Relaxed point defects in Li3YN2 (Ia-3)

Each is one defect in a periodic cell, named by the atoms that it adds and removes. Nearby atoms may have rearranged, and its site needn't be the most stable one. Unless it was free, the lattice is the bulk crystal's, which may come from another functional.

Li in place of one N atom (Li49N31Y16, charge +4), loosely relaxed in r2SCAN:
96
Lattice="0 0 -10.4421 0 10.4421 0 10.4421 0 0" pbc="T T T"
N 2.583 2.604 -10.374
N 7.767 2.635 -10.383
N 0.025 5.247 -10.426
N 7.903 7.877 -10.319
Li 6.816 6.118 -9.565
Li 6.119 1.79 -9.529
Li 3.524 9.583 -9.482
Li 4.064 3.687 -9.378
Li 9.429 6.836 -9.418
Y 1.228 1.291 -9.227
Li 1.714 4.071 -9.192
Li 1.419 8.5 -9.193
Y 6.47 9.305 -9.242
Li 8.446 1.321 -9.068
Y 9.152 3.973 -9.115
Y 3.965 6.61 -9.146
Li 3.977 1.355 -8.828
Li 6.334 4.019 -8.744
Li 1.067 6.197 -8.72
Li 9.215 9.064 -8.576
Li 7.436 7.353 -8.02
N 2.56 0.061 -7.938
N 0.062 2.603 -7.877
N 5.222 2.599 -7.891
N 2.668 5.24 -7.871
N 7.821 5.363 -7.863
N 0.058 7.784 -7.896
N 7.942 10.389 -7.853
N 5.402 7.841 -7.841
Li 4.208 9.302 -6.979
Li 9.49 1.092 -6.876
Li 1.167 4.032 -6.818
Li 6.168 6.189 -6.796
Y 6.576 1.331 -6.584
Li 3.633 1.089 -6.463
Y 3.965 3.924 -6.545
Y 1.332 9.139 -6.548
Li 1.278 1.681 -6.449
Li 7.046 4.166 -6.368
Li 1.795 6.281 -6.374
Y 9.269 6.485 -6.443
Li 4.114 6.94 -6.295
Li 6.395 8.798 -6.282
Li 8.797 9.415 -6.264
Li 9.431 3.476 -6.209
N 5.256 0.023 -5.288
N 2.613 2.598 -5.3
N 2.659 7.832 -5.267
N 7.915 7.874 -5.268
N 7.88 2.641 -5.242
N 0.095 5.183 -5.174
N 5.277 5.231 -5.213
N 0.023 10.439 -5.244
Li 1.741 1.002 -4.333
Li 4.097 1.738 -4.233
Li 6.372 3.57 -4.229
Li 3.618 6.305 -4.103
Li 1.271 6.874 -4.132
Li 9.296 8.766 -4.124
Li 6.905 9.401 -4.089
Li 8.804 4.162 -3.995
Y 3.932 9.172 -3.965
Y 9.17 1.317 -3.936
Y 1.387 3.891 -3.875
Y 6.6 6.576 -3.932
Li 6.315 1.215 -3.619
Li 1.014 9.362 -3.628
Li 4.234 4.148 -3.547
Li 9.451 6.403 -3.489
N 2.532 0.075 -2.708
N 5.261 2.645 -2.679
N 7.86 0.014 -2.58
N 2.671 5.287 -2.628
N 7.918 5.332 -2.561
N 5.296 7.927 -2.634
N 10.379 2.681 -2.521
N 0.008 7.923 -2.546
Li 1.204 1.366 -2.031
Li 6.256 9.445 -1.804
Li 9.463 4.281 -1.664
Li 4.219 6.444 -1.716
Li 1.923 9.193 -1.466
Y 3.878 1.394 -1.396
Y 6.542 3.978 -1.362
Li 9.004 1.999 -1.265
Y 1.354 6.547 -1.287
Y 9.114 9.165 -1.295
Li 6.797 1.118 -1.191
Li 6.464 7.03 -1.164
Li 3.564 4.261 -1.143
Li 8.811 6.366 -1.121
Li 4.226 8.806 -1.085
Li 1.106 3.596 -0.959
N 5.188 0.09 -0.142
N 5.203 5.267 -0.056
N 2.687 7.965 -0.07

Li in place of one N atom (Li49N31Y16, charge -2, atomic moments summing to 0.9 μB), loosely relaxed in r2SCAN:
96
Lattice="0 0 -10.4421 0 10.4421 0 10.4421 0 0" pbc="T T T"
N 7.69 2.663 -10.338
Li 9.388 6.916 -9.465
Li 6.245 1.707 -9.426
Li 4.142 3.583 -9.414
Li 1.761 4.271 -9.382
Li 1.306 8.577 -9.378
Li 3.492 9.482 -9.423
Li 6.913 6.238 -9.254
Li 8.545 1.068 -9.17
Y 6.596 9.107 -9.171
Y 9.16 3.871 -9.101
Y 3.952 6.534 -9.128
Y 1.57 1.525 -8.933
Li 6.375 3.989 -8.791
Li 1.038 6.256 -8.752
Li 4.287 1.045 -8.671
Li 9.344 9.161 -8.58
N 5.227 2.597 -7.86
N 2.781 0.001 -7.772
N 2.589 5.224 -7.84
N 7.817 5.151 -7.79
N 0.1 7.704 -7.823
N 5.309 7.786 -7.82
N 10.435 2.641 -7.688
N 7.8 10.335 -7.666
Li 9.458 1.052 -6.939
Li 1.042 4.123 -6.871
Li 6.311 6.343 -6.877
Li 4.21 9.248 -6.931
Y 3.899 3.893 -6.555
Y 1.347 9.155 -6.578
Y 6.539 1.321 -6.493
Li 1.667 6.358 -6.452
Y 9.133 6.499 -6.541
Li 6.466 8.786 -6.383
Li 3.594 1.038 -6.299
Li 6.882 4.148 -6.339
Li 4.115 6.876 -6.303
Li 1.078 1.757 -6.204
Li 9.256 3.519 -6.25
Li 8.752 9.411 -6.237
N 2.65 7.799 -5.306
N 2.598 2.598 -5.224
N 0.001 5.219 -5.227
N 5.223 5.22 -5.226
N 7.846 7.841 -5.229
N 0.002 10.44 -5.227
N 5.223 10.44 -5.226
N 7.796 2.639 -5.148
Li 1.691 1.029 -4.214
Li 6.331 3.563 -4.15
Li 1.189 6.922 -4.204
Li 9.367 8.682 -4.249
Li 6.851 9.402 -4.154
Li 3.977 1.652 -4.069
Li 3.564 6.29 -4.113
Li 8.778 4.082 -4.004
Y 3.904 9.118 -3.96
Y 9.1 1.285 -3.875
Y 1.308 3.94 -3.909
Y 6.549 6.545 -3.899
Li 4.134 4.095 -3.574
Li 9.404 6.315 -3.582
Li 6.234 1.191 -3.521
Li 0.986 9.388 -3.513
N 2.645 0.105 -2.787
N 0.01 7.798 -2.766
N 2.629 5.287 -2.662
N 7.664 10.438 -2.68
N 5.137 2.653 -2.633
N 10.346 2.733 -2.628
N 7.856 5.213 -2.613
N 5.218 7.84 -2.593
Li 1.103 1.278 -1.871
Li 6.158 9.393 -1.783
Li 9.408 4.181 -1.703
Li 4.07 6.45 -1.662
Y 8.875 8.913 -1.52
Y 1.284 6.569 -1.353
Y 3.851 1.332 -1.28
Y 6.494 3.903 -1.323
Li 1.902 9.372 -1.282
Li 3.534 4.2 -1.197
Li 9.141 1.86 -1.073
Li 8.685 6.166 -1.07
Li 6.955 0.956 -1.03
Li 1.059 3.526 -0.99
Li 6.304 6.855 -1.038
Li 4.202 8.73 -1.026
N 2.756 7.775 -0.115
N 2.653 2.799 -0.005
N 0.002 5.22 -0.005
N 5.223 5.219 -0.005
N 7.793 7.639 -0.005
Li 0.002 10.437 -0.006
N 5.223 10.44 -0.005

Li in place of one N atom (Li49N31Y16, charge -4), relaxed in r2SCAN:
96
Lattice="0 0 -10.4421 0 10.4421 0 10.4421 0 0" pbc="T T T"
N 2.679 2.803 -10.433
N 7.669 2.662 -10.334
Li 9.416 6.971 -9.502
Li 6.25 1.689 -9.422
Li 4.168 3.589 -9.419
Li 1.779 4.268 -9.374
Li 1.268 8.569 -9.4
Li 3.474 9.494 -9.417
Li 6.936 6.227 -9.268
Li 8.574 1.047 -9.181
Y 6.601 9.101 -9.178
Y 9.174 3.843 -9.109
Y 3.955 6.541 -9.123
Y 1.548 1.542 -8.902
Li 6.395 3.98 -8.805
Li 1.027 6.246 -8.755
Li 4.271 1.071 -8.669
Li 9.398 9.178 -8.575
N 5.252 2.614 -7.855
N 2.807 0.012 -7.767
N 7.807 5.135 -7.795
N 2.593 5.248 -7.831
N 0.116 7.667 -7.785
N 5.309 7.789 -7.81
N 7.783 10.326 -7.673
N 0.016 2.676 -7.644
Li 9.498 1.027 -6.974
Li 1.03 4.165 -6.857
Li 6.305 6.339 -6.881
Li 4.215 9.262 -6.938
Y 3.89 3.886 -6.561
Y 1.341 9.171 -6.602
Y 6.545 1.32 -6.495
Li 1.645 6.391 -6.465
Y 9.121 6.489 -6.548
Li 6.463 8.796 -6.397
Li 3.593 1.027 -6.28
Li 6.877 4.137 -6.347
Li 4.102 6.874 -6.309
Li 8.752 9.415 -6.251
Li 1.074 1.776 -6.178
Li 9.264 3.507 -6.237
N 2.653 7.802 -5.31
N 7.829 7.849 -5.253
N 2.616 2.591 -5.2
N 0 5.218 -5.227
N 5.223 5.22 -5.226
N 0.001 10.441 -5.226
N 5.223 10.44 -5.226
N 7.792 2.636 -5.144
Li 9.372 8.664 -4.275
Li 1.692 1.025 -4.199
Li 1.18 6.931 -4.217
Li 6.852 9.412 -4.172
Li 3.981 1.642 -4.055
Li 6.344 3.566 -4.144
Li 3.569 6.301 -4.106
Li 8.801 4.049 -3.991
Y 3.9 9.117 -3.959
Y 1.324 3.951 -3.904
Y 6.557 6.554 -3.894
Y 9.104 1.268 -3.849
Li 4.141 4.1 -3.572
Li 9.415 6.274 -3.597
Li 6.229 1.177 -3.513
Li 0.946 9.413 -3.476
N 2.663 0.113 -2.779
N 10.429 7.762 -2.811
N 10.332 2.771 -2.667
N 2.639 5.303 -2.658
N 7.637 10.427 -2.685
N 5.136 2.651 -2.644
N 7.852 5.189 -2.623
N 5.194 7.825 -2.597
Li 1.05 1.262 -1.876
Li 6.174 9.368 -1.783
Li 9.417 4.191 -1.699
Li 4.051 6.459 -1.649
Y 8.898 8.894 -1.551
Y 3.846 1.338 -1.274
Y 6.49 3.896 -1.327
Y 1.269 6.596 -1.346
Li 1.873 9.392 -1.27
Li 3.51 4.21 -1.185
Li 9.179 1.867 -1.052
Li 8.666 6.17 -1.079
Li 6.973 0.943 -1.033
Li 1.031 3.471 -0.952
Li 6.276 6.85 -1.033
Li 4.197 8.749 -1.029
N 2.777 7.776 -0.119
N 0.002 5.219 -0.005
N 5.223 5.219 -0.005
N 7.766 7.634 -0.02
Li 0.002 10.439 -0.005
N 5.223 10.44 -0.005

Li in place of one N atom (Li49N31Y16, charge +3, atomic moments summing to 0.4 μB), relaxed in r2SCAN:
96
Lattice="0 0 -10.4421 0 10.4421 0 10.4421 0 0" pbc="T T T"
N 7.757 2.556 -10.396
Li 6.207 1.654 -9.455
Li 4.06 3.466 -9.475
Li 6.973 6.206 -9.452
Li 9.346 6.89 -9.462
Li 3.611 9.39 -9.402
Li 1.679 4.156 -9.324
Y 3.973 6.431 -9.289
Li 1.314 8.653 -9.257
Y 9.126 3.941 -9.182
Li 8.508 1.224 -9.076
Y 1.28 1.306 -9.13
Y 6.477 9.103 -9.143
Li 6.296 3.985 -8.85
Li 4.099 1.104 -8.812
Li 1.047 6.314 -8.819
Li 9.191 9.136 -8.513
N 5.123 2.572 -7.93
N 10.421 2.594 -7.865
N 7.796 5.25 -7.896
N 2.569 5.294 -7.914
N 0.063 7.846 -7.904
N 2.56 10.33 -7.903
N 5.055 7.857 -7.835
N 7.793 10.4 -7.784
Li 2.997 7.929 -7.499
Li 6.27 6.382 -7.051
Li 1.031 4.1 -6.934
Li 9.3 1.214 -6.812
Li 4.25 9.502 -6.819
Y 6.456 1.354 -6.553
Y 3.86 3.93 -6.617
Y 9.101 6.59 -6.579
Li 3.413 1.144 -6.46
Y 1.14 9.251 -6.466
Li 6.865 4.219 -6.411
Li 1.601 6.287 -6.398
Li 0.998 1.804 -6.264
Li 9.227 3.624 -6.332
Li 6.368 8.775 -6.306
Li 4.225 6.795 -6.197
Li 8.63 9.518 -6.178
N 2.599 7.838 -5.408
N 2.524 2.631 -5.304
N 7.793 2.682 -5.282
N 5.202 5.213 -5.29
N 10.414 5.29 -5.267
N 5.166 0.031 -5.226
N 10.337 0.133 -5.182
N 7.822 7.9 -5.232
Li 6.29 3.541 -4.259
Li 1.622 1.103 -4.194
Li 3.985 1.69 -4.215
Li 1.13 6.991 -4.213
Li 8.717 4.245 -4.121
Li 3.5 6.282 -4.132
Y 6.518 6.542 -3.976
Li 9.138 8.851 -4.048
Y 3.836 9.134 -3.964
Li 6.782 9.366 -4.048
Y 9.037 1.407 -3.879
Y 1.272 3.968 -3.949
Li 6.179 1.128 -3.569
Li 4.127 4.08 -3.633
Li 9.353 6.471 -3.614
Li 0.893 9.476 -3.514
N 2.507 0.066 -2.697
N 5.159 2.619 -2.688
N 2.621 5.258 -2.667
N 5.209 7.86 -2.666
N 10.381 2.709 -2.567
N 7.858 5.305 -2.63
N 10.404 7.936 -2.595
N 7.811 10.396 -2.591
Li 1.206 1.412 -1.875
Li 9.44 4.293 -1.761
Li 4.192 6.34 -1.808
Li 6.319 9.238 -1.696
Y 3.9 1.286 -1.36
Y 6.561 3.874 -1.413
Li 3.573 4.12 -1.279
Y 1.318 6.562 -1.347
Y 9.139 9.206 -1.264
Li 1.891 9.264 -1.344
Li 9.141 1.97 -1.157
Li 8.786 6.399 -1.241
Li 6.435 6.844 -1.184
Li 6.862 0.987 -1.118
Li 1.106 3.631 -1.053
Li 4.203 8.698 -1.073
N 5.266 5.169 -0.128
N 7.848 7.858 -0.051
N 2.533 2.569 -0.028
N 0.006 5.256 -0.043
N 2.651 7.878 -0.031
N 5.203 10.416 -0.029

Li in place of one N atom (Li49N31Y16, charge +1, atomic moments summing to 0.4 μB), relaxed in r2SCAN:
96
Lattice="0 0 -10.4421 0 10.4421 0 10.4421 0 0" pbc="T T T"
N 7.74 2.596 -10.386
Li 4.075 3.473 -9.481
Li 6.976 6.198 -9.454
Li 6.234 1.652 -9.434
Li 9.336 6.905 -9.449
Li 3.584 9.418 -9.435
Li 1.676 4.161 -9.329
Y 3.98 6.429 -9.283
Li 1.234 8.718 -9.338
Y 9.124 3.931 -9.171
Li 8.542 1.112 -9.145
Y 1.287 1.303 -9.142
Y 6.495 9.103 -9.145
Li 6.31 3.982 -8.864
Li 4.104 1.111 -8.81
Li 1.064 6.342 -8.838
Li 9.253 9.23 -8.556
N 5.132 2.59 -7.929
N 7.79 5.249 -7.886
N 2.57 5.296 -7.909
N 0.067 7.823 -7.876
N 2.591 10.329 -7.876
N 10.42 2.624 -7.843
N 5.063 7.854 -7.834
N 7.725 10.389 -7.715
Li 2.99 7.992 -7.555
Li 6.271 6.392 -7.045
Li 9.298 1.206 -6.852
Li 1.025 4.119 -6.939
Li 4.269 9.516 -6.835
Y 3.854 3.928 -6.617
Y 9.097 6.593 -6.575
Y 6.45 1.368 -6.533
Y 1.143 9.255 -6.471
Li 3.409 1.129 -6.44
Li 6.864 4.224 -6.407
Li 1.586 6.316 -6.426
Li 0.998 1.808 -6.266
Li 9.235 3.613 -6.325
Li 6.386 8.807 -6.324
Li 4.204 6.804 -6.223
Li 8.634 9.515 -6.181
N 2.597 7.831 -5.428
N 2.532 2.631 -5.297
N 7.792 2.699 -5.262
N 5.196 5.219 -5.293
N 10.412 5.29 -5.268
N 5.166 0.031 -5.224
N 10.336 0.132 -5.178
N 7.815 7.9 -5.23
Li 1.619 1.11 -4.179
Li 3.974 1.656 -4.194
Li 6.286 3.541 -4.249
Li 1.123 7.001 -4.227
Li 8.728 4.234 -4.114
Li 3.498 6.275 -4.148
Li 6.791 9.38 -4.062
Y 1.272 3.968 -3.95
Y 6.519 6.542 -3.975
Li 9.149 8.85 -4.046
Y 3.846 9.12 -3.979
Y 9.035 1.407 -3.866
Li 4.117 4.067 -3.634
Li 9.358 6.457 -3.608
Li 6.177 1.118 -3.543
Li 0.908 9.476 -3.476
N 2.577 0.074 -2.762
N 5.153 2.624 -2.692
N 2.629 5.256 -2.676
N 5.207 7.843 -2.659
N 10.383 2.72 -2.586
N 7.857 5.295 -2.639
N 10.419 7.904 -2.624
N 7.784 10.4 -2.614
Li 1.137 1.309 -1.83
Li 4.186 6.335 -1.799
Li 9.427 4.253 -1.743
Li 6.307 9.244 -1.697
Y 3.883 1.292 -1.361
Y 6.56 3.869 -1.413
Y 1.324 6.571 -1.357
Li 3.565 4.126 -1.264
Y 9.123 9.193 -1.261
Li 1.85 9.367 -1.284
Li 8.79 6.378 -1.229
Li 6.424 6.84 -1.173
Li 6.892 0.97 -1.089
Li 9.209 1.88 -1.062
Li 1.116 3.606 -1.065
Li 4.17 8.698 -1.09
N 5.263 5.165 -0.132
N 2.561 2.617 -0.031
N 0.004 5.256 -0.046
N 2.665 7.843 -0.027
N 7.824 7.806 -0.04
N 5.202 10.419 -0.029

Li in place of one N atom (Li49N31Y16, charge -1, atomic moments summing to 0.5 μB), relaxed in r2SCAN:
96
Lattice="0 0 -10.4421 0 10.4421 0 10.4421 0 0" pbc="T T T"
N 7.704 2.63 -10.348
Li 9.387 6.92 -9.46
Li 6.25 1.701 -9.418
Li 4.133 3.582 -9.407
Li 1.765 4.269 -9.39
Li 3.53 9.449 -9.391
Li 6.915 6.24 -9.255
Li 1.299 8.558 -9.35
Li 8.563 1.093 -9.152
Y 6.574 9.094 -9.164
Y 9.159 3.873 -9.104
Y 3.947 6.534 -9.134
Y 1.537 1.532 -8.909
Li 6.366 3.989 -8.78
Li 4.277 1.055 -8.686
Li 1.03 6.244 -8.746
Li 9.359 9.154 -8.565
N 5.221 2.595 -7.856
N 2.594 5.217 -7.851
N 7.816 5.145 -7.795
N 0.1 7.696 -7.817
N 5.299 7.788 -7.82
N 2.776 10.44 -7.803
N 0 2.65 -7.683
N 7.809 10.34 -7.71
Li 9.458 1.054 -6.93
Li 1.041 4.132 -6.865
Li 6.301 6.334 -6.882
Li 4.203 9.248 -6.918
Y 1.343 9.161 -6.582
Y 6.537 1.312 -6.501
Y 3.9 3.894 -6.549
Li 1.668 6.365 -6.46
Y 9.127 6.496 -6.538
Li 6.453 8.773 -6.369
Li 3.586 1.038 -6.316
Li 6.881 4.141 -6.341
Li 4.107 6.876 -6.304
Li 8.74 9.414 -6.253
Li 1.056 1.763 -6.174
Li 9.253 3.528 -6.247
N 2.651 7.813 -5.302
N 2.596 2.589 -5.229
N 7.794 2.625 -5.151
N 0.001 5.219 -5.226
N 5.223 5.22 -5.226
N 7.848 7.851 -5.223
N 0.001 10.44 -5.227
N 5.222 10.44 -5.226
Li 9.389 8.675 -4.28
Li 1.703 1.026 -4.199
Li 1.192 6.912 -4.207
Li 3.99 1.666 -4.083
Li 6.338 3.563 -4.149
Li 3.564 6.297 -4.112
Li 6.859 9.401 -4.137
Li 8.778 4.075 -3.996
Y 3.906 9.128 -3.951
Y 9.104 1.279 -3.87
Y 1.314 3.943 -3.912
Y 6.548 6.543 -3.905
Li 4.144 4.104 -3.569
Li 9.405 6.306 -3.589
Li 6.241 1.191 -3.534
Li 0.986 9.387 -3.521
N 0.002 7.788 -2.771
N 2.637 0.099 -2.743
N 2.63 5.292 -2.656
N 5.146 2.651 -2.632
N 10.347 2.741 -2.635
N 7.851 5.22 -2.603
N 5.224 7.843 -2.598
N 7.668 10.441 -2.65
Li 1.088 1.285 -1.886
Li 6.168 9.383 -1.768
Li 9.415 4.193 -1.708
Li 4.08 6.45 -1.672
Y 8.908 8.905 -1.545
Y 1.284 6.566 -1.35
Y 3.873 1.345 -1.286
Y 6.499 3.903 -1.317
Li 1.885 9.346 -1.301
Li 3.532 4.198 -1.196
Li 6.917 0.988 -1.061
Li 9.149 1.878 -1.101
Li 8.681 6.169 -1.063
Li 1.061 3.522 -0.995
Li 6.312 6.856 -1.045
Li 4.198 8.736 -1.034
N 2.742 7.807 -0.105
N 2.649 2.767 -0.006
N 0.002 5.22 -0.005
N 5.223 5.219 -0.005
N 7.796 7.672 -0.005
Li 0.003 10.437 -0.006
N 5.223 10.439 -0.005

Li in place of one N atom (Li49N31Y16, charge -3, atomic moments summing to 0.5 μB), loosely relaxed in r2SCAN:
96
Lattice="0 0 -10.4421 0 10.4421 0 10.4421 0 0" pbc="T T T"
N 2.679 2.808 -10.439
N 7.659 2.667 -10.325
Li 9.424 6.962 -9.495
Li 6.232 1.695 -9.425
Li 4.156 3.592 -9.41
Li 1.773 4.285 -9.398
Li 1.29 8.562 -9.399
Li 3.471 9.487 -9.43
Li 6.927 6.229 -9.254
Li 8.562 1.066 -9.178
Y 6.603 9.101 -9.177
Y 9.166 3.849 -9.11
Y 3.956 6.537 -9.125
Y 1.545 1.546 -8.947
Li 6.391 3.97 -8.802
Li 4.265 1.057 -8.676
Li 1.028 6.246 -8.749
Li 9.378 9.155 -8.594
N 5.233 2.594 -7.851
N 2.773 0 -7.78
N 7.813 5.135 -7.781
N 2.587 5.228 -7.844
N 0.119 7.687 -7.792
N 5.319 7.785 -7.811
N 0.001 2.642 -7.661
N 7.809 10.323 -7.671
Li 9.467 1.039 -6.947
Li 1.036 4.132 -6.87
Li 6.304 6.329 -6.884
Li 4.208 9.253 -6.947
Y 3.893 3.891 -6.557
Y 1.352 9.156 -6.575
Y 6.547 1.315 -6.493
Li 1.648 6.375 -6.465
Y 9.128 6.498 -6.538
Li 6.471 8.795 -6.387
Li 3.591 1.039 -6.308
Li 9.251 3.515 -6.252
Li 6.878 4.143 -6.335
Li 4.12 6.879 -6.303
Li 1.076 1.756 -6.2
Li 8.757 9.406 -6.239
N 2.662 7.794 -5.307
N 2.604 2.591 -5.22
N 0.001 5.219 -5.227
N 5.223 5.22 -5.226
N 7.841 7.849 -5.232
N 0.002 10.441 -5.227
N 5.222 10.44 -5.226
N 7.785 2.644 -5.147
Li 9.369 8.683 -4.252
Li 1.687 1.034 -4.212
Li 6.326 3.559 -4.151
Li 1.194 6.924 -4.202
Li 3.974 1.644 -4.065
Li 3.567 6.295 -4.117
Li 6.854 9.401 -4.144
Li 8.797 4.064 -3.99
Y 3.895 9.125 -3.96
Y 9.096 1.284 -3.876
Y 1.314 3.942 -3.912
Y 6.556 6.547 -3.897
Li 4.142 4.11 -3.569
Li 9.409 6.306 -3.583
Li 6.236 1.185 -3.505
Li 0.975 9.402 -3.503
N 2.637 0.117 -2.781
N 0.003 7.796 -2.793
N 10.327 2.752 -2.658
N 2.632 5.303 -2.671
N 7.672 10.439 -2.672
N 5.128 2.654 -2.642
N 7.858 5.209 -2.609
N 5.213 7.844 -2.602
Li 1.071 1.286 -1.859
Li 6.181 9.381 -1.777
Li 9.416 4.192 -1.704
Li 4.054 6.468 -1.652
Y 8.901 8.89 -1.505
Y 3.845 1.337 -1.275
Y 6.49 3.901 -1.326
Y 1.278 6.59 -1.343
Li 1.885 9.371 -1.276
Li 3.519 4.209 -1.199
Li 9.155 1.875 -1.053
Li 8.672 6.152 -1.055
Li 6.976 0.95 -1.022
Li 1.023 3.481 -0.96
Li 6.288 6.845 -1.042
Li 4.216 8.743 -1.027
N 2.787 7.771 -0.128
N 0.001 5.219 -0.005
N 5.222 5.219 -0.005
N 7.765 7.629 -0.015
Li 0.002 10.439 -0.007
N 5.223 10.44 -0.004

Li in place of one Y atom (Li49N32Y15, charge -2), relaxed in r2SCAN:
96
Lattice="0 0 -10.4421 0 10.4421 0 10.4421 0 0" pbc="T T T"
N 2.699 2.606 -10.409
N 7.8 2.564 -10.434
N 5.223 5.266 -10.432
N 7.811 7.778 -10.438
Li 6.248 1.631 -9.407
Li 4.097 3.669 -9.421
Li 9.306 6.901 -9.412
Li 1.165 8.878 -9.383
Li 8.882 1.062 -9.278
Li 1.179 1.174 -9.272
Li 6.882 6.279 -9.264
Li 3.517 9.554 -9.311
Y 9.138 3.901 -9.138
Y 3.881 6.576 -9.11
Y 6.545 9.129 -9.141
Li 1.685 3.673 -8.978
Li 3.678 1.466 -8.762
Li 1.04 6.243 -8.813
Li 9.417 9.298 -8.812
Li 6.315 4.04 -8.741
N 5.208 2.628 -7.852
N 0.013 7.792 -7.88
N 0.036 2.697 -7.839
N 2.594 5.203 -7.816
N 7.802 5.208 -7.805
N 5.246 7.823 -7.792
N 7.889 10.434 -7.837
N 2.613 0.034 -7.747
Li 9.558 1.132 -6.929
Li 6.316 6.393 -6.869
Li 4.136 9.289 -6.95
Li 1.471 1.681 -6.775
Li 1.026 4.093 -6.775
Y 6.577 1.335 -6.565
Y 3.929 3.922 -6.52
Y 9.15 6.521 -6.537
Y 1.311 9.135 -6.546
Li 1.705 6.311 -6.403
Li 8.774 9.384 -6.376
Li 3.673 1.023 -6.349
Li 9.293 3.494 -6.312
Li 6.905 4.184 -6.332
Li 4.114 6.902 -6.259
Li 6.373 8.786 -6.297
N 5.269 0.011 -5.223
N 2.629 2.592 -5.241
N 7.828 2.651 -5.202
N 0.015 5.22 -5.178
N 5.246 5.243 -5.199
N 2.641 7.798 -5.235
N 7.824 7.851 -5.248
N 10.382 10.344 -5.184
Li 1.632 1.036 -4.205
Li 1.181 6.878 -4.165
Li 9.31 8.746 -4.197
Li 4.041 1.703 -4.132
Li 6.396 3.573 -4.131
Li 8.79 4.145 -4.075
Li 3.576 6.311 -4.051
Li 6.906 9.419 -4.113
Y 9.135 1.303 -3.901
Y 1.335 3.877 -3.867
Y 6.556 6.553 -3.893
Y 3.909 9.146 -3.923
Li 6.281 1.179 -3.565
Li 4.187 4.111 -3.542
Li 9.422 6.33 -3.542
Li 1.035 9.302 -3.543
N 2.566 0.011 -2.653
N 0.008 7.807 -2.665
N 7.782 0.006 -2.637
N 5.21 2.639 -2.645
N 10.437 2.606 -2.557
N 2.655 5.241 -2.62
N 7.855 5.195 -2.625
N 5.198 7.819 -2.594
Li 9.387 4.067 -1.673
Li 4.149 6.368 -1.657
Li 6.249 9.307 -1.698
Li 1.066 1.164 -1.569
Y 3.902 1.307 -1.307
Y 6.525 3.907 -1.297
Y 1.306 6.543 -1.316
Y 9.109 9.107 -1.338
Li 3.496 4.131 -1.154
Li 6.905 1.033 -1.142
Li 8.751 6.246 -1.138
Li 4.07 8.771 -1.059
Li 1.635 9.415 -1.145
Li 9.304 1.631 -1.029
Li 6.334 6.903 -1.025
Li 1.136 3.514 -0.89
N 10.352 5.26 -0.065
N 5.264 10.379 -0.098
N 10.394 10.388 -0.054
N 2.608 7.887 -0.009

Li in place of one Y atom (Li49N32Y15, charge -1, atomic moments summing to 0.8 μB), loosely relaxed in r2SCAN:
96
Lattice="0 0 -10.4421 0 10.4421 0 10.4421 0 0" pbc="T T T"
N 2.672 2.599 -10.406
N 7.802 2.56 -10.426
N 5.219 5.262 -10.438
Li 6.242 1.626 -9.413
Li 4.1 3.673 -9.428
Li 9.303 6.895 -9.411
Li 1.174 8.842 -9.377
Li 8.847 1.07 -9.265
Li 6.882 6.279 -9.276
Li 3.541 9.544 -9.323
Li 1.257 1.237 -9.229
Y 9.134 3.9 -9.144
Y 3.884 6.572 -9.11
Y 6.54 9.126 -9.135
Li 1.666 3.698 -8.987
Li 3.698 1.459 -8.778
Li 1.034 6.239 -8.817
Li 9.414 9.296 -8.766
Li 6.311 4.032 -8.742
N 5.192 2.612 -7.867
N 0.02 7.794 -7.881
N 2.607 0.04 -7.776
N 0.043 2.669 -7.846
N 2.58 5.191 -7.833
N 7.804 5.205 -7.814
N 5.243 7.82 -7.798
N 7.889 10.429 -7.838
Li 9.545 1.12 -6.913
Li 6.312 6.387 -6.878
Li 4.138 9.278 -6.95
Li 1.462 1.667 -6.759
Li 1.031 4.095 -6.777
Y 6.569 1.327 -6.568
Y 3.919 3.917 -6.529
Y 9.148 6.521 -6.533
Y 1.308 9.132 -6.541
Li 1.704 6.309 -6.411
Li 8.762 9.387 -6.357
Li 3.676 1.022 -6.345
Li 9.28 3.49 -6.311
Li 6.904 4.185 -6.329
Li 4.118 6.9 -6.256
Li 6.371 8.777 -6.293
N 2.614 2.574 -5.257
N 5.261 0.007 -5.229
N 7.826 2.642 -5.204
N 0.01 5.21 -5.187
N 5.239 5.236 -5.207
N 2.631 7.8 -5.24
N 7.828 7.848 -5.244
N 10.386 10.352 -5.19
Li 1.629 1.029 -4.206
Li 1.169 6.88 -4.165
Li 9.302 8.752 -4.183
Li 4.033 1.702 -4.129
Li 6.392 3.562 -4.135
Li 8.78 4.15 -4.078
Li 3.566 6.308 -4.057
Li 6.906 9.409 -4.101
Y 9.135 1.302 -3.896
Y 1.333 3.874 -3.875
Y 6.555 6.547 -3.897
Y 3.903 9.147 -3.924
Li 6.28 1.168 -3.561
Li 4.191 4.117 -3.541
Li 9.411 6.342 -3.54
Li 1.035 9.301 -3.546
N 2.562 0.019 -2.647
N 5.209 2.633 -2.641
N 10.437 2.604 -2.555
N 2.647 5.239 -2.623
N 7.853 5.197 -2.62
N 5.2 7.823 -2.597
N 10.435 7.83 -2.639
N 7.807 10.432 -2.612
Li 9.394 4.086 -1.685
Li 4.154 6.367 -1.668
Li 6.26 9.299 -1.695
Li 1.076 1.177 -1.591
Y 3.904 1.306 -1.311
Y 6.527 3.904 -1.298
Y 1.303 6.545 -1.318
Y 9.138 9.129 -1.315
Li 3.499 4.135 -1.163
Li 6.901 1.035 -1.145
Li 8.756 6.258 -1.146
Li 4.087 8.76 -1.058
Li 1.678 9.412 -1.146
Li 9.303 1.675 -1.03
Li 6.344 6.904 -1.035
Li 1.125 3.538 -0.9
N 10.358 5.256 -0.06
N 5.258 10.381 -0.09
N 7.832 7.802 -0.012
N 2.608 7.891 -0.009
N 10.432 10.432 -0.006
